Relaxed surfaces of CsLiCu2Si4O12 (C2/m)

Miller indices refer to the conventional cell with roughly a = 5.4 Å, b = 8.8 Å, c = 10.8 Å, beta = 95.6°. A slab's termination, or an adsorbate's site, needn't be the most stable one. Unless it was free, the lattice is the bulk crystal's, which may come from another functional.

A (110) slab (3 Cs, 6 Cu, 3 Li, 36 O and 12 Si atoms), relaxed in r2SCAN+U with the first 20 atoms held:
60
Lattice="5.1506 0 0 -0.5558 10.8176 0 0 0 29.6974" pbc="T T F"
Cu 3.694 5.084 12.749
O 2.198 6.062 13.048
O -0.349 8.468 13.304
Cs 2.229 10.431 13.469
O 0.211 1.577 13.633
O 2.815 3.984 13.89
Cu 1.319 4.962 14.189
O -0.167 6.089 14.548
Si -0.225 7.663 14.737
Si 0.328 2.13 15.179
O 0.404 3.711 15.287
O 3.621 8.162 15.573
O 1.048 8.276 15.581
Li 3.899 4.829 15.748
O 1.599 1.383 15.916
O 4.176 1.497 15.923
O 2.243 5.948 16.21
Si 2.319 7.529 16.317
Si 2.872 1.996 16.76
O 2.814 3.57 16.949
O 4.152 6.731 8.428
Cs 0.239 0.168 8.618
O 1.547 8.314 8.71
Cu 0.725 6.533 8.857
O 2.789 1.628 9.079
O 0.136 4.853 9.167
Cu 3.609 5.39 9.507
O 2.136 6.383 10.093
Si 2.17 8.047 10.174
Si 2.774 2.363 10.48
O 2.855 3.987 10.488
O 3.544 8.636 10.852
Li 1.095 5.075 11.197
O 1.015 8.513 11.232
O 1.421 1.953 11.34
O 3.978 1.741 11.44
O 4.594 6.34 11.633
Si -0.406 7.922 11.757
Si 0.114 2.373 12.192
O 0.025 3.961 12.392
Cu 1.637 4.686 17.825
O 2.422 8.051 17.866
Cs -0.125 10.143 18.052
O 2.939 1.173 18.161
O 0.37 5.694 18.764
O 3.001 5.659 18.965
Si 2.868 7.25 19.23
O 0.374 3.075 19.309
Cu 4.287 4.384 19.31
Si 3.024 1.664 19.729
O 4.299 7.803 19.733
O 3.026 3.271 19.902
Si 0.291 6.684 20.175
O 1.674 7.528 20.278
O 4.332 0.991 20.381
O 1.694 1.113 20.435
Si 0.394 2.078 20.683
O -0.156 5.799 21.369
O 0.316 2.805 22.056
Li -0.026 4.461 22.501

A (010) slab (3 Cs, 6 Cu, 3 Li, 36 O and 12 Si atoms), relaxed in r2SCAN+U with the first 20 atoms held:
60
Lattice="5.3557 0 0 -1.0691 10.779 0 0 0 28.1888" pbc="T T F"
Cu 2.143 5.39 12.59
Si -0.003 2.652 12.725
Si 4.29 8.127 12.725
O 0.014 4.236 12.804
O 4.273 6.543 12.804
O 1.339 1.97 13.397
O 4.016 1.97 13.402
O 0.27 8.809 13.402
O 2.948 8.809 13.397
O 2.692 4.236 13.995
O 1.595 6.543 13.995
Si 2.675 2.652 14.074
Si 1.612 8.127 14.074
Cu -0.535 5.39 14.209
Cs 0 0 15.599
O 2.677 2.084 15.599
O 0.059 4.39 15.599
Li 2.143 5.39 15.599
O 4.227 6.389 15.599
O 1.61 8.695 15.599
O 3.03 4.316 8.087
O 1.257 6.463 8.087
Cu -0.535 5.39 8.202
O 4.225 2.083 9.01
O 0.061 8.696 9.01
O 1.63 2.112 9.059
O 2.656 8.667 9.059
Si 2.953 3.082 9.172
Si 1.333 7.697 9.172
Cu 2.143 5.39 9.356
Si 0.234 2.658 9.725
O 0.215 4.237 9.69
O 4.071 6.542 9.69
Si 4.052 8.121 9.725
O 2.832 4.023 10.536
O 1.454 6.756 10.536
Li -0.535 5.39 11.121
Cs 2.678 0 11.215
O 0.095 2.032 11.221
O 4.191 8.747 11.221
Cu -0.535 5.39 17.009
Si 2.704 2.624 17.137
O 2.734 4.227 17.132
O 1.553 6.552 17.132
Si 1.583 8.155 17.137
O 1.374 1.999 17.84
O 4.058 1.991 17.789
O 0.228 8.788 17.789
O 2.912 8.78 17.84
O 0.031 4.232 18.433
Cu 2.143 5.39 18.443
O 4.256 6.547 18.433
Si 0.021 2.604 18.61
Si 4.265 8.175 18.61
Li -0.535 5.39 19.819
O -0.015 2.111 20.108
O 4.302 8.668 20.108
O 2.51 4.829 20.159
O 1.776 5.95 20.159
Cs 2.678 0 20.264

A (10-1) slab (5 Cs, 10 Cu, 5 Li, 60 O and 20 Si atoms), relaxed in r2SCAN+U with the first 36 atoms held:
100
Lattice="8.7994 0 0 0 11.6001 0 0 0 29.7681" pbc="T T F"
O 2.197 3.315 12.912
O 6.602 3.315 12.912
O 0 10.653 13.167
O 2.796 5.921 13.332
O 6.004 5.921 13.332
O 0 6.08 13.317
Si 1.525 10.127 13.378
Si 7.274 10.127 13.378
Si 2.874 4.442 13.902
Si 5.925 4.442 13.902
O 1.604 8.648 13.948
O 7.195 8.648 13.948
O 4.4 8.489 13.963
O 4.4 3.915 14.113
O 2.203 11.254 14.368
O 6.597 11.254 14.368
Cs 0 1.979 14.884
Li 0 7.779 14.884
Cu 3.009 7.779 14.884
Cu 5.79 7.779 14.884
O 2.203 4.304 15.4
O 6.597 4.304 15.4
O 4.4 0.043 15.655
O 1.604 6.91 15.82
O 7.195 6.91 15.82
O 4.4 7.07 15.805
Si 2.874 11.116 15.867
Si 5.925 11.116 15.867
Si 1.525 5.432 16.39
Si 7.274 5.432 16.39
O 2.796 9.638 16.436
O 6.004 9.638 16.436
O 0 9.478 16.451
O 0 4.905 16.602
O 2.197 0.644 16.857
O 6.602 0.644 16.857
O 0 8.373 7.994
O 1.816 6.491 8.693
O 6.983 6.491 8.693
O 4.4 6.377 8.967
Si 1.189 7.907 9.043
Si 7.61 7.907 9.043
O 2.097 9.186 9.46
O 6.702 9.186 9.46
Cs 0 0.372 9.652
Li 0 5.517 9.751
Cu 3.028 5.67 9.837
Cu 5.771 5.67 9.837
O 0 7.626 10.256
O 2.196 2.3 10.429
O 6.604 2.3 10.429
O 4.4 9.599 10.66
O 1.584 4.926 10.797
O 7.216 4.926 10.797
O 4.4 5.014 10.826
Si 2.878 9.126 10.902
Si 5.922 9.126 10.902
Si 1.562 3.386 11.385
Si 7.237 3.386 11.385
O 2.751 7.614 11.421
O 6.049 7.614 11.421
O 0 3.015 11.67
O 2.216 10.235 11.899
O 6.584 10.235 11.899
Cs 4.4 1.12 12.01
Li 4.4 6.707 12.322
Cu 1.375 6.741 12.375
Cu 7.425 6.741 12.375
Cu 1.375 8.817 17.393
Cu 7.425 8.817 17.393
Li 4.4 8.851 17.446
Cs 4.4 2.839 17.758
O 2.216 5.323 17.869
O 6.584 5.323 17.869
O 0 0.943 18.098
O 2.751 7.944 18.347
O 6.049 7.944 18.347
Si 1.562 0.573 18.383
Si 7.237 0.573 18.383
Si 2.878 6.432 18.866
Si 5.922 6.432 18.866
O 4.4 10.544 18.942
O 1.584 10.633 18.971
O 7.216 10.633 18.971
O 4.4 5.959 19.109
O 2.196 1.658 19.339
O 6.604 1.658 19.339
O 0 7.932 19.512
Cu 3.028 9.888 19.931
Cu 5.771 9.888 19.931
Li 0 10.041 20.017
Cs 0 3.587 20.116
O 2.097 6.372 20.309
O 6.702 6.372 20.309
Si 1.189 7.652 20.725
Si 7.61 7.652 20.725
O 4.4 9.181 20.802
O 1.816 9.067 21.075
O 6.983 9.067 21.075
O 0 7.185 21.775

A (13-1) slab (5 Cs, 10 Cu, 5 Li, 60 O and 20 Si atoms), relaxed in r2SCAN+U:
100
Lattice="9.1594 0 0 3.7597 10.9739 0 0 0 28.3011" pbc="T T F"
Cs 12.605 10.106 7.869
O 5.8 8.669 8.07
O 10.614 8.098 8.251
O 4.981 2.625 8.372
O 6.613 4.75 8.424
O 3.594 4.973 8.431
O 9.391 4.853 8.488
Li 11.022 6.117 8.582
Cu 5.082 5.996 9.07
Si 6.174 3.405 9.238
Si 3.851 3.561 9.161
Cu 8.103 5.769 9.181
O 8.221 8.98 9.344
Si 6.648 8.477 9.36
Si 9.717 8.315 9.516
O 2.602 2.755 9.796
O 6.636 6.847 9.793
O 7.27 2.427 9.917
O 9.409 6.779 10.093
O 3.836 6.896 10.075
O 4.998 3.879 10.373
O 6.029 9.204 10.71
O 10.464 9.211 10.707
O 7.84 4.71 11.037
O 1.88 4.913 11.123
Si 8.016 3.165 11.213
Si 1.858 3.296 11.164
O 9.551 2.614 11.28
Cs 4.66 0.418 11.417
Cu 3.573 6.034 11.639
Cu 9.594 6.047 11.804
Li 6.787 6.111 11.768
O 3.714 9.483 11.922
Si 5.2 8.816 12.037
Si 11.344 8.885 12.053
O 2.722 2.698 12.433
O 5.137 7.202 12.367
O 11.345 7.348 12.4
O 8.314 7.152 12.497
O 7.25 2.682 12.581
O 6.024 9.608 13.223
O 3.473 5.086 13.278
O 10.672 9.766 13.274
O 6.374 5.158 13.452
O 9.52 5.37 13.479
Si 3.482 3.528 13.638
Si 6.488 3.587 13.727
O 4.993 2.911 13.838
Cu 5.126 6.422 14.133
Cs 9.395 0.965 14.151
Cu 8.264 6.482 14.168
Li 11.275 6.452 14.151
O 8.396 9.994 14.463
Si 6.902 9.318 14.574
Si 9.908 9.376 14.663
O 3.87 7.535 14.822
O 7.016 7.747 14.849
O 2.718 3.138 15.027
O 9.917 7.819 15.023
O 7.366 3.297 15.079
O 6.139 10.222 15.72
O 5.076 5.752 15.804
O 2.045 5.557 15.901
O 8.253 5.702 15.934
O 10.668 10.207 15.868
Si 2.046 4.02 16.248
Si 8.19 4.088 16.264
O 9.676 3.422 16.379
Li 6.603 6.794 16.533
Cu 3.795 6.858 16.497
Cu 9.816 6.87 16.662
Cs 4.97 1.513 16.884
O 3.839 10.291 17.021
Si 11.532 9.609 17.137
Si 5.374 9.74 17.088
O 11.509 7.992 17.178
O 5.549 8.195 17.265
O 2.925 3.694 17.595
O 7.361 3.701 17.591
O 8.392 9.025 17.928
O 9.554 6.009 18.226
O 3.981 6.126 18.208
O 6.12 10.478 18.384
O 6.754 6.058 18.509
O 10.788 10.15 18.505
Si 3.673 4.59 18.785
Si 6.741 4.428 18.941
O 5.169 3.925 18.957
Cu 5.287 7.135 19.12
Si 9.539 9.343 19.14
Si 7.216 9.499 19.063
Cu 8.308 6.908 19.231
Li 2.368 6.788 19.719
O 3.998 8.052 19.813
O 9.796 7.931 19.87
O 6.777 8.155 19.877
O 8.409 10.28 19.929
O 2.776 4.807 20.05
O 7.59 4.236 20.232
Cs 9.944 2.798 20.432

A (111) slab (3 Cs, 6 Cu, 3 Li, 36 O and 12 Si atoms), relaxed in r2SCAN+U with the first 20 atoms held:
60
Lattice="5.1506 0 0 1.8102 12.0958 0 0 0 28.1183" pbc="T T F"
O 5.181 3.889 12.267
O 4.564 6.131 12.27
Si 2.694 1.686 12.763
Cu 3.685 4.682 12.913
O 3.965 0.717 13.163
O 1.392 0.82 13.214
O 2.017 8.264 13.415
O 2.77 3.11 13.458
O 2.199 5.591 13.67
Si 5.238 0.966 14.176
Li 1.114 3.972 14.307
Cs 4.595 10.02 14.307
Si 2.141 6.978 14.438
O 5.18 2.353 14.945
O 4.609 4.834 15.156
O 2.022 11.776 15.199
O 5.987 7.125 15.401
O 3.414 7.227 15.451
Cu 3.694 3.262 15.701
Si 4.685 6.258 15.851
O 2.121 6.92 7.851
O 1.763 8.188 8.055
Cu 5.757 7.055 8.869
O 3.684 2.965 9.114
O 4.968 5.341 9.135
O 1.096 2.846 9.245
Si 4.999 3.82 9.299
O 4.513 10.618 9.513
O 4.35 7.865 9.675
Cs 1.887 11.841 9.746
Si 2.435 3.068 10.177
Si 4.385 9.331 10.383
Li 3.484 6.364 10.464
O 2.408 4.514 10.822
O 2.61 1.799 11.135
O 1.742 6.987 11.054
O 2.988 9.349 11.277
O 5.566 9.264 11.571
Cu 0.947 5.4 11.69
Si 1.775 8.428 11.801
O 2.747 1.79 16.269
Si 2.166 11.488 16.797
Cu 1.223 2.499 16.968
O 3.526 10.673 17.064
O 2.278 4.048 17.217
O 6.089 10.547 17.221
O 4.829 6.114 17.455
O 0.349 0.82 17.584
O 4.91 3.371 17.765
Li 3.797 1.599 18.183
Si 4.746 10.609 18.202
Si 4.939 4.844 18.459
Si 2.379 4.069 18.925
Cs 2.13 7.979 19.017
O 4.806 12.037 18.97
Cu 1.51 1.073 19.14
O 4.658 9.328 19.099
O 1.1 4.971 19.388
O 3.628 4.99 19.386
O 2.513 2.615 19.536

A (101) slab (5 Cs, 10 Cu, 5 Li, 60 O and 20 Si atoms), relaxed in r2SCAN+U with the first 26 atoms held:
100
Lattice="8.7994 0 0 0 12.5485 0 0 0 28.0487" pbc="T T F"
Si 2.874 10.269 12.669
Si 5.925 10.269 12.669
O 0 3.162 12.79
O 4.4 10.758 12.958
Si 1.525 3.65 13.079
Si 7.274 3.65 13.079
O 2.197 2.378 13.882
O 6.602 2.378 13.882
O 1.604 5.003 13.905
O 7.195 5.003 13.905
Cs 0 0 14.024
O 4.4 5.112 14.022
Li 0 6.274 14.024
Cu 3.009 6.274 14.024
Cu 5.79 6.274 14.024
O 4.4 7.437 14.026
O 1.604 7.546 14.144
O 7.195 7.546 14.144
O 2.197 10.171 14.166
O 6.602 10.171 14.166
Si 1.525 8.898 14.969
Si 7.274 8.898 14.969
O 4.4 1.791 15.091
O 0 9.387 15.258
Si 2.874 2.279 15.379
Si 5.925 2.279 15.379
O 0 6.073 7.967
O 1.725 7.909 8.946
O 7.074 7.909 8.946
Si 1.192 6.435 9.048
Si 7.607 6.435 9.048
Cs 0 2.445 9.119
O 2.145 5.16 9.316
O 6.654 5.16 9.316
O 4.4 8.052 9.28
Cu 3.032 9.202 9.329
Cu 5.768 9.202 9.329
Li 0 9.386 9.421
O 1.665 10.447 9.452
O 7.135 10.447 9.452
O 4.4 10.337 9.579
O 2.182 0.576 9.756
O 6.618 0.576 9.756
O 0 6.418 10.331
Si 1.582 11.789 10.361
Si 7.217 11.789 10.361
O 4.4 4.55 10.483
O 0 12.047 10.675
Si 2.884 5.002 10.776
Si 5.915 5.002 10.776
Cs 4.4 1.317 11.506
O 2.207 3.771 11.601
O 6.592 3.771 11.601
O 2.758 6.387 11.568
O 6.041 6.387 11.568
Cu 1.398 7.715 11.607
Cu 7.401 7.715 11.607
O 0 8.848 11.624
Li 4.4 7.652 11.705
O 2.834 8.908 11.83
O 5.966 8.908 11.83
O 2.178 11.5 11.885
O 6.621 11.5 11.885
O 2.178 1.048 16.164
O 6.621 1.048 16.164
O 2.834 3.641 16.219
O 5.966 3.641 16.219
Li 4.4 4.897 16.343
O 0 3.701 16.424
Cu 1.398 4.833 16.442
Cu 7.401 4.833 16.442
O 2.207 8.778 16.448
O 6.592 8.778 16.448
O 2.758 6.162 16.481
O 6.041 6.162 16.481
Cs 4.4 11.231 16.542
Si 2.884 7.547 17.273
Si 5.915 7.547 17.273
O 0 0.502 17.374
O 4.4 7.999 17.566
Si 1.582 0.759 17.687
Si 7.217 0.759 17.687
O 0 6.131 17.718
O 2.182 11.973 18.292
O 6.618 11.973 18.292
O 4.4 2.212 18.47
O 1.665 2.101 18.597
O 7.135 2.101 18.597
Li 0 3.163 18.628
Cu 3.032 3.346 18.72
Cu 5.768 3.346 18.72
O 2.145 7.389 18.733
O 6.654 7.389 18.733
O 4.4 4.496 18.769
Cs 0 10.103 18.93
Si 1.192 6.113 19
Si 7.607 6.113 19
O 1.725 4.639 19.103
O 7.074 4.639 19.103
O 0 6.476 20.082

A (201) slab (5 Cs, 10 Cu, 5 Li, 60 O and 20 Si atoms), relaxed in r2SCAN+U with the first 35 atoms held:
100
Lattice="8.7994 0 0 4.3997 11.4117 0 0 0 29.0269" pbc="T T F"
Cs 0 0 12.631
O 6.597 9.111 13.249
O 11.002 9.111 13.249
O 4.4 1.969 13.314
Si 2.874 2.506 13.498
Si 5.925 2.506 13.498
O 8.799 6.405 13.663
O 2.796 6.536 13.756
O 6.004 6.536 13.756
Li 4.4 5.266 13.895
Cu 7.409 5.266 13.895
Cu 10.19 5.266 13.895
O 2.796 3.997 14.035
O 6.004 3.997 14.035
O 8.799 4.127 14.128
Si 5.925 8.027 14.292
Si 11.674 8.027 14.292
O 2.203 1.421 14.542
O 6.597 1.421 14.542
O 4.4 8.564 14.476
Cs 8.799 10.532 15.16
O 8.799 1.09 15.843
O 6.602 8.232 15.778
O 10.997 8.232 15.778
Si 1.525 1.626 16.028
Si 7.274 1.626 16.028
O 4.4 5.526 16.192
O 7.195 5.657 16.285
O 10.404 5.657 16.285
Cu 3.009 4.387 16.425
Cu 5.79 4.387 16.425
Li 8.799 4.387 16.425
O 1.604 3.117 16.564
O 7.195 3.117 16.564
O 4.4 3.248 16.657
O 4.41 3.66 7.949
Li 4.701 7.188 7.926
O 2.473 5.471 7.997
O 6.079 5.791 8.34
O 6.796 10.967 8.255
Cu 10.207 6.891 8.464
O 11.733 8.018 8.547
O 6.169 8.346 8.543
Cs 5.056 0.292 8.625
O 8.771 5.847 8.558
Cu 7.484 7.06 8.569
O 8.926 8.143 8.631
Si 3.113 4.264 8.778
Si 5.49 4.445 8.933
Si 6.11 9.869 9.138
O 4.478 10.002 9.385
O 2.22 3.127 9.491
O 6.44 3.302 9.562
Si 3.485 8.814 9.825
O 4.185 4.863 9.995
O 11.182 9.677 10.697
O 6.601 10.007 10.73
O 8.745 2.974 10.775
Si 1.503 3.354 10.944
O 4.165 7.631 10.87
Si 7.223 3.473 10.995
Cu 2.899 6.249 11.078
Cu 5.778 6.537 11.218
O 7.379 7.532 11.206
O 10.209 7.371 11.299
O 10.462 4.881 11.414
O 7.024 4.988 11.464
Li 8.715 6.164 11.546
Si 10.282 8.891 11.801
Si 7.329 9.021 11.77
O 6.631 2.356 12.038
O 8.843 9.597 11.973
O 2.129 2.325 12.051
Si 7.252 7.154 16.835
Si 10.309 7.158 16.79
O 2.201 0.557 17.038
O 6.602 0.556 17.042
O 8.8 7.655 17.055
Cs 4.426 9.777 18.002
O 11.148 7.264 18.228
O 4.398 0.318 18.273
O 6.515 7.292 18.259
Si 2.823 0.613 18.579
Si 5.976 0.602 18.583
O 8.804 4.502 18.839
Li 4.451 3.199 18.909
Si 3.238 6.128 18.906
Cu 1.37 3.347 19.013
Cu 7.406 3.38 19.034
O 6.057 4.699 19.007
O 8.78 2.219 19.092
O 2.794 4.657 19.063
O 2.738 2.115 19.18
O 6.069 2.105 19.193
Si 6.153 6.249 19.502
O 10.919 10.807 19.456
O 6.645 10.853 19.47
O 4.504 6.683 19.64
Cs 8.626 9.037 20.547
O 6.984 6.605 20.78

A (131) slab (5 Cs, 10 Cu, 5 Li, 60 O and 20 Si atoms), relaxed in r2SCAN+U with the first 44 atoms held:
100
Lattice="9.1594 0 0 3.5244 11.2121 0 0 0 30.1307" pbc="T T F"
Cu 3.325 5.624 12.528
Cs 0 0 12.592
Li 6.342 5.606 12.592
Cu 9.358 5.588 12.656
O 4.578 1.893 13.136
Si 3.079 2.564 13.271
O 5.874 8.854 13.255
O 10.452 8.964 13.289
Si 6.075 2.535 13.37
O 3.132 4.104 13.649
O 9.211 4.212 13.828
O 8.17 6.292 13.83
O 2.169 6.467 13.777
O 6.053 4.037 13.881
O 5.09 6.4 14.009
Si 11.306 7.969 14.287
O 6.929 1.54 14.368
O 2.348 1.65 14.402
Si 5.143 7.94 14.386
O 3.644 8.611 14.521
Cu 8.023 4.916 15.001
Li 1.88 4.898 15.065
Cu 4.896 4.88 15.13
Cs 8.222 10.504 15.065
O 9.275 1.185 15.61
Si 7.776 1.856 15.744
O 10.571 8.146 15.729
Si 1.613 1.827 15.844
O 5.99 8.255 15.762
O 7.829 3.396 16.122
O 4.749 3.504 16.301
O 3.708 5.583 16.303
O 6.867 5.758 16.25
O 1.59 3.329 16.354
O 9.788 5.692 16.482
O 2.467 0.832 16.842
Si 6.844 7.26 16.76
O 7.045 0.942 16.875
Si 9.84 7.232 16.86
O 8.341 7.903 16.994
Cu 3.561 4.208 17.474
Li 6.577 4.19 17.539
Cs 3.76 9.796 17.539
Cu 9.594 4.171 17.603
O 4.655 4.164 8.189
O 6.332 6.027 9.152
O 9.152 6.211 9.188
Si 5.862 4.467 9.284
Si 3.523 4.617 9.314
O 3.286 6.217 9.304
O 6.914 3.257 9.44
O 2.312 3.562 9.477
Cs 4.632 0.477 9.924
Li 10.784 7.245 9.914
Cu 7.887 6.639 10.272
Cu 4.826 6.841 10.281
O 4.686 4.412 10.549
O 10.378 9.25 10.593
O 9.187 2.763 10.702
O 5.866 10.042 10.843
Si 7.672 3.322 10.917
Si 1.505 3.394 10.904
O 6.416 7.388 11.232
O 7.548 4.819 11.398
O 1.533 4.868 11.545
O 9.273 7.102 11.536
O 3.65 7.157 11.63
O 2.331 2.326 11.832
Si 6.527 8.98 11.774
O 6.861 2.327 11.932
Si 9.614 8.72 11.853
O 8.115 9.352 12.09
O 4.804 0.444 18.041
O 6.058 7.469 18.199
Si 3.306 1.076 18.277
O 10.588 7.47 18.298
Si 6.392 0.816 18.356
O 9.27 2.639 18.501
O 3.646 2.694 18.595
O 2.227 4.928 18.586
O 5.371 4.977 18.733
O 6.503 2.408 18.899
Si 2.255 6.402 19.227
Si 5.247 6.474 19.214
O 10.578 10.966 19.288
O 3.732 7.033 19.429
O 2.541 0.546 19.538
O 8.233 5.384 19.582
Cu 8.093 2.955 19.85
Cu 5.032 3.157 19.858
Li 2.135 2.551 20.217
Cs 8.287 9.319 20.207
O 10.608 6.234 20.654
O 6.005 6.539 20.691
O 9.633 3.579 20.827
Si 9.396 5.179 20.817
Si 7.057 5.329 20.847
O 3.767 3.585 20.943
O 6.587 3.768 20.979
O 8.265 5.632 21.942

A (11-1) slab (3 Cs, 6 Cu, 3 Li, 36 O and 12 Si atoms), relaxed in r2SCAN+U with the first 22 atoms held:
60
Lattice="5.1506 0 0 2.2287 11.384 0 0 0 29.1668" pbc="T T F"
Si 5.238 3.501 12.313
Si 4.925 9.355 12.522
O 4.984 7.837 12.979
Cu 1.319 6.66 13.102
O 3.621 10.147 13.088
O 6.199 10.254 13.05
O 2.815 5.644 13.219
O 5.362 3.336 13.948
Si 2.319 9.865 14.024
Cs 2.785 1.472 14.583
O 5.554 5.954 14.608
Li 3.899 7.164 14.583
O 2.243 8.373 14.558
Si 5.478 4.462 15.143
O 2.436 10.991 15.219
O 4.982 8.683 15.948
O 1.599 4.073 16.117
O 4.176 4.18 16.078
Cu 6.479 7.667 16.065
O 2.814 6.49 16.188
Si 2.872 4.972 16.645
Si 2.559 10.826 16.854
O 2.161 6.159 8.562
Cu 3.447 4.898 8.871
O 6.087 8.433 8.921
O 3.399 8.585 8.929
O 4.798 3.889 8.975
Cs 0.129 0.371 9.378
Si 2.217 7.536 9.379
O 2.719 1.619 9.719
Si 4.74 8.31 9.774
Li 5.964 5.144 9.913
O 4.646 6.734 10.194
O 2.567 4.324 10.316
Si 2.692 2.75 10.8
O 4.842 9.45 10.913
O 2.26 7.276 11.061
O 1.346 2.674 11.742
Cu 3.678 6.146 11.656
O 3.917 2.674 11.893
O 5.199 5.059 11.902
O 1.652 0.269 17.274
O 2.599 9.268 17.264
O 4.223 0.269 17.424
Cu 4.12 8.181 17.511
O 5.538 7.051 18.105
O 2.956 4.877 18.254
Si 2.877 0.193 18.366
O 5.231 10.003 18.851
O 3.152 7.593 18.973
Li 1.834 9.183 19.254
O 2.85 1.325 19.448
Si 3.058 6.017 19.393
Cs 5.44 2.572 19.789
Si 5.58 6.791 19.788
O 4.399 5.742 20.238
O 1.711 5.894 20.246
O 3 10.438 20.192
Cu 4.351 9.429 20.296
O 5.636 8.168 20.605

A (130) slab (5 Cs, 10 Cu, 5 Li, 60 O and 20 Si atoms), relaxed in r2SCAN+U with the first 30 atoms held:
100
Lattice="9.1594 0 0 -0.9377 10.7912 0 0 0 29.2208" pbc="T T F"
Si 6.075 2.646 12.312
O 0.052 4.383 12.373
O 6.053 4.225 12.465
O 1.412 8.648 13.322
O 5.99 8.762 13.329
Li 1.88 5.334 13.421
Cu 8.023 5.338 13.354
O 6.929 1.907 13.512
O 2.348 2.021 13.519
Cu 4.896 5.331 13.487
O 6.867 6.444 14.376
O 3.708 6.285 14.468
Si 6.844 8.023 14.529
O 0.628 6.432 14.618
Si 0.681 8.018 14.632
O 8.341 8.701 14.609
Cs 3.76 10.669 14.705
O 0.116 1.845 14.801
Si 7.776 2.529 14.779
O 7.829 4.114 14.793
Si 1.613 2.524 14.882
O 4.749 4.261 14.943
O 1.59 4.103 15.034
Cu 3.561 5.215 15.923
O 6.109 8.526 15.891
O 1.528 8.64 15.899
Li 6.577 5.212 15.99
O 2.467 1.784 16.081
O 7.045 1.898 16.089
Cu 0.434 5.209 16.057
Cs 4.544 0.953 7.827
O 6.826 2.556 8.227
O 2.174 2.58 8.264
O 6.223 7.425 8.382
O 5.89 10.089 8.376
Li 1.77 5.706 8.659
Cu 7.312 5.978 8.833
Cu 4.991 6.17 8.964
Si 6.436 8.889 9.196
O 0.14 6.575 9.278
O 3.286 6.64 9.441
Si 1.443 2.766 9.64
Si 7.544 2.827 9.603
O 8.052 8.908 9.584
O -0.095 2.218 9.755
O 4.524 4.678 9.835
O 1.369 4.377 9.935
O 7.537 4.458 9.854
Si -0.151 7.832 10.304
O 5.799 8.732 10.698
O 1.183 8.669 10.752
O 2.271 2.056 10.905
O 6.801 2.197 10.939
Cu 0.134 5.38 10.855
Cu 3.255 5.478 10.856
Li 6.084 5.19 10.971
O 8.355 6.939 11.54
O 2.112 6.515 11.889
Cs 9.14 0.167 12.004
O 5.125 6.552 12.039
Si 2.141 8.116 11.97
Si 5.144 8.154 12.037
O 3.623 8.771 12.062
Si 3.085 2.626 12.188
O 3.154 4.228 12.25
O 4.587 1.984 12.293
O 2.365 6.238 16.823
Si 2.374 7.814 17.031
O 5.382 6.256 17.09
O 3.839 8.494 17.12
O -0.386 6.457 17.246
Si 5.351 7.852 17.18
Cs -0.73 10.47 17.307
Si 6.254 2.326 17.448
Si 3.255 2.421 17.381
O 3.434 3.994 17.369
O 4.743 1.695 17.452
O 6.403 3.899 17.647
O 1.566 8.06 18.42
Cu 5.247 5.074 18.53
O 7.096 1.513 18.633
O 2.355 1.879 18.648
Si 0.217 7.123 18.609
O 5.946 8.335 18.589
O 0.058 3.4 18.883
O 8.368 8.211 19.277
Si 8.081 2.349 19.621
Si 1.349 2.563 19.745
O 0.551 5.99 19.718
Cu 8.281 4.876 19.859
O 4.106 5.593 19.916
Si 6.892 7.785 19.874
O 6.928 6.134 19.994
O 4.638 4.4 20.108
O 0.168 1.421 20.159
Li 2.133 5.196 20.399
Cs 4.091 10.056 20.446
O 7.301 3.42 20.51
O 1.973 3.465 20.825
O 6.337 8.516 21.14
